Relaxed crystal structures

ThTa9 (P4/nmm), relaxed in r2SCAN:
{"group": "P4/nmm", "origin": 2, "cell": {"a": 3.328, "c": 34.956}, "sites": [["Th", "2c", 0.25, 0.25, 0.0404], ["Ta", "2c", 0.75, 0.75, 0.103], ["Ta", "2c", 0.25, 0.25, 0.1481], ["Ta", "2c", 0.75, 0.75, 0.1948], ["Ta", "2c", 0.25, 0.25, 0.2423], ["Ta", "2c", 0.75, 0.75, 0.289], ["Ta", "2c", 0.25, 0.25, 0.3358], ["Ta", "2c", 0.75, 0.75, 0.3829], ["Ta", "2c", 0.25, 0.25, 0.4297], ["Ta", "2c", 0.75, 0.75, 0.4765]]}

LuTa8Ru (P4/nmm), relaxed in r2SCAN:
{"group": "P4/nmm", "origin": 2, "cell": {"a": 3.267, "c": 34.654}, "sites": [["Lu", "2c", 0.25, 0.25, 0.0434], ["Ru", "2c", 0.75, 0.75, 0.0932], ["Ta", "2c", 0.25, 0.25, 0.1367], ["Ta", "2c", 0.75, 0.75, 0.1861], ["Ta", "2c", 0.25, 0.25, 0.2336], ["Ta", "2c", 0.75, 0.75, 0.2823], ["Ta", "2c", 0.25, 0.25, 0.3308], ["Ta", "2c", 0.75, 0.75, 0.3791], ["Ta", "2c", 0.25, 0.25, 0.4274], ["Ta", "2c", 0.75, 0.75, 0.4758]]}

ThTa8Ru (P4/nmm), no spin, relaxed in r2SCAN:
{"group": "P4/nmm", "origin": 2, "cell": {"a": 3.277, "c": 35.386}, "sites": [["Th", "2c", 0.25, 0.25, 0.0467], ["Ru", "2c", 0.75, 0.75, 0.1039], ["Ta", "2c", 0.25, 0.25, 0.1451], ["Ta", "2c", 0.75, 0.75, 0.194], ["Ta", "2c", 0.25, 0.25, 0.2403], ["Ta", "2c", 0.75, 0.75, 0.2875], ["Ta", "2c", 0.25, 0.25, 0.3349], ["Ta", "2c", 0.75, 0.75, 0.382], ["Ta", "2c", 0.25, 0.25, 0.4292], ["Ta", "2c", 0.75, 0.75, 0.4764]]}

LuTa7Rh2 (P4/mmm), relaxed in r2SCAN:
{"group": "P4/mmm", "cell": {"a": 3.265, "c": 16.565}, "sites": [["Lu", "1a", 0, 0, 0], ["Rh", "2h", 0.5, 0.5, 0.105], ["Ta", "2g", 0, 0, 0.198], ["Ta", "2h", 0.5, 0.5, 0.2982], ["Ta", "2g", 0, 0, 0.3971], ["Ta", "1d", 0.5, 0.5, 0.5]]}

Lu2Ta15Rh3 (P4/mmm), no spin, relaxed in r2SCAN:
{"group": "P4/mmm", "cell": {"a": 3.287, "c": 33.13}, "sites": [["Rh", "1a", 0, 0, 0], ["Lu", "2h", 0.5, 0.5, 0.0504], ["Rh", "2g", 0, 0, 0.1034], ["Ta", "2h", 0.5, 0.5, 0.1491], ["Ta", "2g", 0, 0, 0.1992], ["Ta", "2h", 0.5, 0.5, 0.2483], ["Ta", "2g", 0, 0, 0.2992], ["Ta", "2h", 0.5, 0.5, 0.3494], ["Ta", "2g", 0, 0, 0.3997], ["Ta", "2h", 0.5, 0.5, 0.4498], ["Ta", "1b", 0, 0, 0.5]]}

Lu3Ta13Rh4 (P4/mmm), no spin, relaxed in r2SCAN:
{"group": "P4/mmm", "cell": {"a": 3.29, "c": 33.113}, "sites": [["Lu", "1a", 0, 0, 0], ["Rh", "2h", 0.5, 0.5, 0.0511], ["Lu", "2g", 0, 0, 0.1012], ["Rh", "2h", 0.5, 0.5, 0.154], ["Ta", "2g", 0, 0, 0.1999], ["Ta", "2h", 0.5, 0.5, 0.2497], ["Ta", "2g", 0, 0, 0.2987], ["Ta", "2h", 0.5, 0.5, 0.3498], ["Ta", "2g", 0, 0, 0.3999], ["Ta", "2h", 0.5, 0.5, 0.4497], ["Ta", "1b", 0, 0, 0.5]]}

LuTa7Ru2 (P4/mmm), no spin, relaxed in r2SCAN:
{"group": "P4/mmm", "cell": {"a": 3.242, "c": 16.736}, "sites": [["Lu", "1a", 0, 0, 0], ["Ru", "2h", 0.5, 0.5, 0.1071], ["Ta", "2g", 0, 0, 0.1944], ["Ta", "2h", 0.5, 0.5, 0.2991], ["Ta", "2g", 0, 0, 0.3981], ["Ta", "1d", 0.5, 0.5, 0.5]]}

YTa6Ru3 (P4/mmm), relaxed in r2SCAN:
{"group": "P4/mmm", "cell": {"a": 3.22, "c": 16.729}, "sites": [["Y", "1a", 0, 0, 0], ["Ru", "2h", 0.5, 0.5, 0.1136], ["Ta", "2g", 0, 0, 0.2012], ["Ta", "2h", 0.5, 0.5, 0.3051], ["Ta", "2g", 0, 0, 0.4054], ["Ru", "1d", 0.5, 0.5, 0.5]]}

CaTa6Ru3 (P4/mmm), no spin, relaxed in r2SCAN:
{"group": "P4/mmm", "cell": {"a": 3.205, "c": 16.958}, "sites": [["Ca", "1a", 0, 0, 0], ["Ru", "2h", 0.5, 0.5, 0.1209], ["Ta", "2g", 0, 0, 0.2018], ["Ta", "2h", 0.5, 0.5, 0.3064], ["Ta", "2g", 0, 0, 0.4067], ["Ru", "1d", 0.5, 0.5, 0.5]]}

LaTa6Ru3 (P4/mmm), relaxed in r2SCAN:
{"group": "P4/mmm", "cell": {"a": 3.2, "c": 17.493}, "sites": [["La", "1a", 0, 0, 0], ["Ru", "2h", 0.5, 0.5, 0.1305], ["Ta", "2g", 0, 0, 0.2105], ["Ta", "2h", 0.5, 0.5, 0.3122], ["Ta", "2g", 0, 0, 0.4094], ["Ru", "1d", 0.5, 0.5, 0.5]]}

YTa5Ru4 (P4/mmm), no spin, relaxed in r2SCAN:
{"group": "P4/mmm", "cell": {"a": 3.168, "c": 17.077}, "sites": [["Y", "1a", 0, 0, 0], ["Ru", "2h", 0.5, 0.5, 0.1279], ["Ta", "2g", 0, 0, 0.2073], ["Ru", "2h", 0.5, 0.5, 0.3061], ["Ta", "2g", 0, 0, 0.3984], ["Ta", "1d", 0.5, 0.5, 0.5]]}

YTa5Ru4 (P4/mmm), relaxed in r2SCAN:
{"group": "P4/mmm", "cell": {"a": 3.174, "c": 16.983}, "sites": [["Y", "1a", 0, 0, 0], ["Ru", "2h", 0.5, 0.5, 0.1263], ["Ta", "2g", 0, 0, 0.2073], ["Ru", "2h", 0.5, 0.5, 0.3051], ["Ta", "2g", 0, 0, 0.3988], ["Ta", "1d", 0.5, 0.5, 0.5]]}

YTa5Ru4 (P4/mmm), relaxed in PBEsol:
{"group": "P4/mmm", "cell": {"a": 3.153, "c": 16.861}, "sites": [["Y", "1a", 0, 0, 0], ["Ru", "2h", 0.5, 0.5, 0.1249], ["Ta", "2g", 0, 0, 0.2065], ["Ru", "2h", 0.5, 0.5, 0.3052], ["Ta", "2g", 0, 0, 0.3985], ["Ta", "1d", 0.5, 0.5, 0.5]]}
